Relaxed structures: AlLu on amorphous ZrO2

The learned potential PET-MAD made the oxide and the electrode by melting and quenching. DFT then relaxed the atoms toward forces of 0.1 eV/Å.

A periodic stack of oxide and electrode (Al26Lu26O84Zr42), relaxed in r2SCAN:
178
Lattice="10.5 0 0 0 10.5 0 0 0 26.4427" pbc="T T T"
Zr 6.612 8.434 -0.001
O 0 5.323 0.072
O 10.424 8.434 0.077
Zr 4.074 0.046 0.349
Zr 3.721 3.566 0.308
Zr 8.001 1.741 0.458
O 7.371 10.188 0.885
O 7.488 3.784 0.983
O 6.01 6.661 1.042
O 1.958 2.843 1.147
Zr 9.876 6.825 1.206
O 9.88 2.681 1.33
O 5 8.979 1.315
O 2.271 0.031 1.556
O 4.787 1.454 1.72
O 2.62 7.577 1.699
O 4.027 4.848 1.917
O 10.352 0.057 2.022
Zr 4.415 7.182 2.29
O 8.308 7.974 2.26
O 7.75 1.585 2.585
Zr 8.458 9.907 2.62
Zr 1.031 1.781 2.661
O 9.049 5.574 2.698
Zr 8.554 3.608 2.838
O 0.267 7.632 2.966
Zr 1.802 8.934 3.015
Zr 5.72 1.107 3.485
O 2.571 2.734 3.792
O 10.252 2.937 3.83
O 6.728 9.831 3.755
O 5.797 3.13 3.897
Zr 3.958 4.245 3.911
O 3.636 8.513 3.857
O 5.179 6.143 4.068
O 1.451 0.253 4.183
Zr 9.13 7.075 4.191
O 9.26 9.364 4.584
O 2.646 5.477 4.748
O 8.135 4.06 4.784
O 4.209 0.542 4.881
O 10.215 5.86 5.317
O 6.985 1.22 5.381
O 1.457 8.387 5.42
O 7.593 7.413 5.474
Zr 2.745 1.777 5.655
Zr 9.979 3.571 5.829
Zr 3.592 9.17 5.811
Zr 7.381 9.739 5.79
Zr 6.641 3.159 5.893
O 4.211 3.287 5.906
Zr 5.72 6.696 5.878
Zr 0.317 10.158 6.003
O 0.524 1.748 6.077
Zr 1.588 6.306 6.139
O 5.577 8.796 6.08
O 3.691 7.214 6.752
O 2.323 10.481 6.813
O 0.952 4.404 6.943
O 5.942 4.97 6.854
O 8.475 3.135 7.112
O 9.052 9.923 7.064
Lu 4.414 3.665 8.034
Al 5.737 0.829 8.201
Lu 2.695 0.851 8.802
Lu 3.42 6.962 8.918
Lu 0.99 4.415 9.04
Al 0.494 7.408 9.006
Lu 8.069 2.55 9.089
Lu 8.957 9.622 9.2
Al 0.094 1.441 10.103
Al 5.201 1.97 10.491
Lu 5.033 9.431 10.463
Al 9.277 6.006 10.607
Al 1.748 9.199 10.592
Al 1.647 6.516 11.241
Lu 3.047 3.852 11.439
Lu 6.546 4.698 11.369
Al 7.394 7.907 11.476
Al 9.67 3.39 11.717
Al 3.003 0.777 11.792
Al 4.49 6.819 11.976
Al 10.124 8.231 12.005
Lu 7.625 0.59 12.148
Lu 0.246 0.611 12.875
Al 5.338 2.468 13.019
Al 8.267 6.164 13.282
Al 4.869 10.301 13.272
Lu 2.409 8.414 13.576
Lu 0.672 5.238 13.731
Lu 2.675 2.263 14.376
Lu 8.136 3.478 14.422
Lu 4.799 4.953 14.494
Lu 6.128 7.984 14.468
Lu 9.502 8.285 14.947
Al 8.779 0.686 15.245
Lu 5.803 1.268 15.604
Al 1.167 10.353 15.575
Al 3.846 9.411 16.034
Al 1.295 7.002 16.239
Al 2.447 4.605 16.299
Al 9.746 5.138 16.413
Al 7.025 5.641 16.516
Al 3.028 1.244 17.018
Lu 0.432 2.545 17.027
Al 7.363 9.572 16.973
Lu 4.177 6.767 17.408
Al 9.869 10.265 17.607
Lu 7.858 2.115 17.816
Lu 4.824 3.56 17.957
Lu 9.186 7.353 18.248
Lu 1.992 9.001 18.373
Lu 4.969 10.411 18.617
Zr 1.373 5.301 18.956
O 0.869 3.163 19.182
O 2.819 6.965 19.218
Al 2.58 2.306 19.48
O 5.703 3.716 19.933
O 10.267 6.35 19.938
O 8.066 1.759 19.975
O 8.152 8.056 20.023
O 3.28 9.422 20.137
Zr 7.841 10.043 20.258
Zr 10.252 1.908 20.418
O 5.826 10.294 20.564
O 9.968 10.325 20.629
O 1.789 1.408 20.966
Zr 7.248 3.319 21.145
Zr 3.392 7.388 21.142
Zr 4.005 4.121 21.24
O 4.903 6.077 21.29
O 9.458 3.501 21.373
Zr 8.927 6.796 21.405
Zr 3.904 0.364 21.556
O 2.344 5.35 21.626
O 7.718 5.202 21.806
O 1.857 8.112 22.237
Zr 0.541 9.737 22.218
O 7.844 10.363 22.429
O 7.057 7.596 22.478
O 9.671 8.301 22.502
O 4.446 8.774 22.479
O 5.629 3.921 22.61
O 10.35 1.332 22.734
O 3.498 2.648 22.718
O 5.312 0.725 23.015
O 7.655 2.489 22.999
Zr 6.025 6.007 23.144
O 2.426 10.46 23.091
Zr 6.323 9.324 23.337
Zr 1.737 1.945 23.426
Zr 9.136 4.068 23.404
O 9.969 5.999 23.351
Zr 1.789 5.633 23.715
O 3.652 6.532 23.651
O 0.746 3.775 23.757
Zr 8.747 0.812 24.05
Zr 5.521 2.417 24.093
Zr 3.046 8.528 24.092
O 7.537 5.002 24.324
O 0.003 9.77 24.257
O 1.339 7.356 24.612
Zr 9.682 7.841 24.582
O 7.893 9.154 24.739
O 6.008 7.007 24.913
O 9.222 2.901 25.106
O 6.95 1.433 25.196
O 5.149 9.448 25.174
O 1.3 1.571 25.324
O 5.318 4.124 25.528
O 2.45 4.426 25.473
O 4.125 1.8 25.567
O 2.56 9.605 25.7
O 9.376 0.606 26.015
Zr 0.527 3.446 26.135
Zr 6.861 5.313 26.206
O 8.359 6.936 26.163
Zr 0.712 10.3 26.399

A periodic stack of oxide and electrode (Al26Lu26O84Zr42), relaxed in r2SCAN:
178
Lattice="10.5 0 0 0 10.5 0 0 0 25.7679" pbc="T T T"
O 0.65 0.414 0.103
Zr 7.732 2.377 0.224
O 9.108 3.979 0.219
O 4.636 9.945 0.242
Zr 1.493 5.401 0.277
Zr 3.888 8.079 0.293
Zr 1.946 1.977 0.422
O 8.339 0.429 0.698
O 6.806 8.194 0.685
O 5.867 1.528 0.789
O 6.396 4.121 0.796
O 1.951 7.319 0.98
O 4.71 6.256 1.069
O 8.038 6.163 1.305
Zr 4.678 3.453 1.585
O 2.477 4.024 1.571
O 9.437 8.794 1.555
O 3.343 1.157 1.738
Zr 9.901 0.395 2.003
O 0.351 5.549 1.993
O 8.685 2.407 2.229
Zr 9.031 4.592 2.183
Zr 5.149 0.116 2.254
O 0.889 1.811 2.278
O 4.147 8.617 2.362
Zr 7.759 7.851 2.549
Zr 0.581 7.715 2.573
O 1.029 9.68 2.88
O 5.429 2.239 3.031
Zr 4.251 6.734 3.242
O 6.748 9.624 3.249
O 6.286 6.731 3.331
O 4.364 4.607 3.43
Zr 2.278 0.792 3.524
O 9.347 7.091 3.537
Zr 1.663 4.362 3.699
O 2.096 6.782 3.709
O 7.697 4.271 3.807
O 9.109 0.345 3.947
O 10.252 3.824 3.875
O 4.187 0.375 4.199
O 2.729 2.685 4.216
Zr 8.707 2.38 4.354
Zr 4.809 2.839 4.851
Zr 6.833 5.651 4.99
O 6.945 1.621 5.139
Zr 7.242 10.096 5.209
O 4.421 6.864 5.275
O 1.911 0.101 5.396
O 1.989 4.992 5.517
O 7.231 7.704 5.689
Zr 2.129 6.943 5.921
O 0.401 8.105 5.926
O 9.898 1.838 5.964
O 5.804 4.249 6.022
O 5.58 9.828 6.262
O 8.3 5.43 6.402
Zr 0.15 10.38 6.367
Zr 3.66 0.079 6.523
O 4.134 2.051 6.664
O 8.698 9.645 6.672
Zr 9.101 7.328 6.843
Lu 5.4 7.85 7.046
O 3.215 8.452 6.978
Lu 9.829 2.847 7.798
Lu 6.985 4.751 7.978
Al 1.004 5.58 8.421
Lu 4.152 2.8 8.729
Al 1.182 0.725 8.842
Lu 8.528 9.971 8.865
Lu 2.475 8.509 8.987
Al 4.891 10.382 9.447
Al 7.419 2.155 9.514
Al 10.16 7.483 9.511
Al 4.67 6.128 9.655
Al 7.276 7.32 9.716
Al 1.379 3.251 9.831
Lu 9.258 4.798 10.585
Al 6.189 4.131 10.697
Al 9.763 1.614 10.802
Al 0.373 9.657 10.972
Al 5.538 1.559 11.319
Lu 1.998 5.838 11.267
Lu 2.648 1.015 11.531
Lu 4.439 8.459 11.66
Al 9.457 7.595 12.003
Lu 7.539 9.966 12.115
Al 4.116 3.678 12.321
Al 0.589 3.2 12.445
Lu 6.791 6.241 12.655
Lu 7.824 2.95 13.007
Al 1.577 8.277 12.99
Lu 0.232 0.381 13.753
Lu 10.47 5.654 13.909
Lu 5.09 0.856 14.204
Al 5.799 8.364 14.422
Al 5.491 4.235 14.521
Lu 3.351 6.334 14.464
Lu 2.429 2.701 14.723
Al 8.108 0.728 14.948
Lu 8.849 8.286 14.881
Al 9.968 2.921 15.403
Al 8.031 5.118 15.374
Al 1.144 8.116 15.821
Al 3.785 8.876 16.241
Al 1.291 4.756 16.387
Lu 6.808 2.756 16.631
Al 3.978 4.306 16.605
Al 3.994 1.093 16.901
Lu 5.819 6.511 16.922
Lu 6.55 9.805 16.974
Lu 10.435 10.473 17.271
Lu 9.588 6.412 17.782
Lu 2.582 6.643 18.255
O 7.174 2.503 18.683
Lu 2.497 2.902 18.773
O 4.928 6.579 18.988
O 8.258 7.575 19.067
O 6.531 9.819 19.129
Zr 5.569 1.345 19.401
O 9.062 5.039 19.529
O 0.616 6.745 19.559
O 0.089 10.063 19.557
O 2.578 4.914 19.762
O 2.835 8.192 19.846
O 4.472 2.982 19.886
Zr 4.904 8.5 19.914
O 10.486 3.043 19.969
Zr 8.396 9.505 20.012
Zr 8.283 3.148 20.208
Zr 4.627 4.943 20.169
O 4.433 10.464 20.425
O 8.858 1.141 20.616
O 2.259 1.771 20.559
Zr 0.994 8.519 20.592
Zr 0.614 4.912 20.65
Zr 8.077 6.421 20.731
O 6.738 4.719 20.822
O 6.434 7.601 21.134
Zr 0.379 1.341 21.191
O 6.544 2.053 21.323
O 9.398 8.085 21.341
O 7.355 9.888 21.742
Zr 3.478 0.774 21.942
O 1.753 10.212 21.938
O 9.548 5.518 22.101
O 1.909 5.432 22.232
O 8.441 3.208 22.333
O 4.415 4.982 22.291
O 0.792 3.122 22.506
O 1.194 7.857 22.568
Zr 7.969 1.087 22.75
Zr 6.107 3.711 22.674
O 10.027 0.383 22.838
O 4.173 2.513 22.846
Zr 6.151 8.661 22.966
Zr 3.116 6.996 23.077
O 4.826 10.295 23.152
Zr 9.841 7.21 23.305
Zr 2.68 3.881 23.365
Zr 9.777 3.844 23.868
O 7.849 7.594 23.943
O 6.893 4.974 24.014
Zr 1.135 9.969 24.042
O 6.496 2.209 24.095
O 7.138 10.197 24.213
O 2.619 0.942 24.289
O 9.007 2.057 24.448
O 5.066 7.396 24.372
O 2.658 8.547 24.445
O 2.986 5.561 24.609
O 10.492 5.789 24.613
O 10.137 8.711 24.664
Zr 4.828 1.102 24.772
O 1.213 3.521 24.967
O 3.835 2.86 25.464
Zr 8.288 9.142 25.455
Zr 6.491 6.081 25.663

A periodic stack of oxide and electrode (Al26Lu26O84Zr42), relaxed in r2SCAN:
178
Lattice="10.5 0 0 0 10.5 0 0 0 25.6637" pbc="T T T"
Zr 3.245 3.673 0.019
O 4.796 2.463 0.1
Zr 3.743 7.323 0.422
Zr 8.928 9.112 0.383
O 2.824 0.474 0.528
Zr 7.289 5.646 0.49
O 4.96 9.013 0.679
O 8.755 2.297 0.825
O 5.295 6.118 0.844
O 1.448 2.708 0.933
Zr 10.155 3.957 0.871
O 2.027 8.344 0.959
O 0.213 0.01 1.244
Zr 6.688 2.206 1.224
O 7.438 7.787 1.199
O 9.9 7.808 1.568
O 5.465 0.743 1.843
O 6.489 4.099 1.75
O 1.117 5.004 1.823
O 8.041 10.245 1.863
O 8.823 5.242 2
O 3.618 3.966 2.109
Zr 2.188 9.974 2.233
Zr 1.06 6.943 2.277
Zr 6.133 9.351 2.386
O 3.327 6.799 2.527
Zr 9.563 1.157 2.584
O 10.094 3.09 2.848
Zr 5.101 5.449 2.848
Zr 8.341 7.122 3.05
Zr 1.981 3.196 3.063
O 7.611 2.036 3.237
O 1.377 1.052 3.437
O 3.95 9.599 3.355
Zr 7.924 4.141 3.556
O 6.138 7.672 3.573
O 1.514 8.588 3.621
O 10.341 6.598 3.852
O 5.958 4.073 4.174
O 8.615 8.555 4.448
O 6.351 10.352 4.393
Zr 3.371 7.641 4.505
O 9.498 0.777 4.584
O 3.538 2.439 4.603
O 1.409 4.247 4.573
O 4.111 5.692 4.729
O 7.972 5.857 4.73
Zr 4.401 0.581 4.953
Zr 7.667 1.481 5.28
Zr 0.849 0.509 5.519
O 8.392 3.398 5.54
Zr 10.321 7.573 5.588
Zr 4.654 3.94 5.745
Zr 6.812 8.691 5.694
O 4.732 8.318 5.805
O 2.739 10.335 5.88
O 2.021 7.519 6.01
O 5.732 1.934 6.065
Zr 1.029 4.145 6.485
O 0.019 9.464 6.461
O 10.222 5.669 6.582
Zr 8.14 5.293 6.673
O 8.464 7.565 6.728
O 7.684 10.458 6.688
O 0.825 2.074 6.751
O 2.972 4.411 6.956
O 6.165 4.666 6.996
Lu 3.295 8.849 7.41
Lu 6.004 0.814 8.004
Lu 8.972 9.296 8.096
Lu 0.919 1.842 8.942
Al 6.052 8.482 8.885
Lu 6.167 4.222 9.104
Lu 2.936 4.647 9.065
Al 8.384 2.293 9.487
Al 7.866 6.619 9.655
Al 1.36 9.657 9.711
Al 3.939 2.081 9.935
Lu 10.121 4.763 9.938
Al 1.724 7.151 10.033
Al 4.762 6.561 10.387
Al 7.447 10.332 10.496
Lu 4.095 9.609 10.985
Lu 9.703 8.503 11.3
Al 6.314 2.067 11.35
Al 1.724 3.148 11.43
Al 6.604 8.041 11.472
Al 4.566 4.087 11.812
Al 2.527 5.722 12.137
Al 1.461 0.471 12.176
Lu 7.481 4.969 12.226
Lu 9.333 2.007 12.454
Al 3.93 1.591 12.706
Al 1.894 8.285 12.654
Lu 6.569 10.244 13.43
Lu 10.36 5.743 13.454
Al 8.094 7.585 13.524
Lu 5.045 7.048 13.672
Lu 2.089 3.483 14.281
Lu 10.25 9.525 14.425
Lu 6.022 2.778 14.461
Lu 3.262 10.147 14.775
Al 9.221 3.446 15.105
Lu 2.244 6.865 15.219
Al 8.28 1.019 15.421
Lu 7.56 5.674 15.652
Al 7.407 8.643 15.745
Al 4.759 4.949 15.884
Al 0.445 1.48 16.094
Al 9.941 7.447 16.375
Al 5.834 0.477 16.591
Lu 3.379 2.452 16.91
Lu 0.281 4.718 17.184
Lu 4.947 7.985 17.174
Al 3.03 5.432 17.642
Lu 1.686 9.026 17.68
Lu 7.352 3.033 17.752
Lu 8.813 10.007 17.789
Al 8.232 6.965 18.292
O 7.514 5.2 18.627
O 3.656 8.93 18.778
O 0.168 10.063 18.987
O 3.093 2.18 19.056
Zr 4.003 0.396 19.34
O 0.226 4.436 19.346
O 5.551 7.205 19.269
O 1.553 7.585 19.449
O 3.519 5.382 19.488
O 5.946 3.099 19.605
O 8.087 0.062 19.841
O 8.623 2.656 19.788
Zr 2.065 3.727 19.819
Zr 5.693 5.149 19.809
Zr 10.216 7.99 19.976
Zr 6.579 8.98 20.143
Zr 3.495 7.381 20.198
Zr 10.011 0.88 20.424
Zr 9.018 4.976 20.38
O 5.654 0.354 20.51
Zr 7.056 1.817 20.807
O 2.851 10.358 20.93
O 0.833 2.301 21.058
O 7.132 5.032 21.256
O 10.285 9.557 21.44
O 9.766 6.658 21.481
O 4.921 8.488 21.461
O 2.37 4.38 21.734
O 4.772 5.753 21.743
O 7.525 8.62 21.893
O 2.47 7.521 22.004
O 8.699 1.075 22.253
O 9.483 4.234 22.406
O 6.719 2.664 22.618
Zr 3.05 9.433 22.621
Zr 0.867 3.415 22.804
Zr 9.047 9.552 23.012
Zr 6.174 4.604 23.107
Zr 3.094 5.83 23.157
Zr 6.022 8.22 23.352
Zr 9.742 6.126 23.475
O 1.05 5.388 23.584
O 4.747 10.045 23.646
O 1.659 10.305 23.738
O 4.374 4.375 23.918
O 6.91 6.381 23.958
O 4.123 7.538 24.024
Zr 8.204 2.122 24.135
O 2.231 2.586 24.151
O 9.818 8.058 24.178
O 7.435 9.113 24.43
O 10.231 2.737 24.496
O 9.483 0.253 24.651
O 7.202 3.855 24.838
Zr 1.01 1.053 25.144
O 6.8 1.084 25.114
O 9.288 5.394 25.292
O 2.798 5.683 25.328
Zr 4.751 0.427 25.475
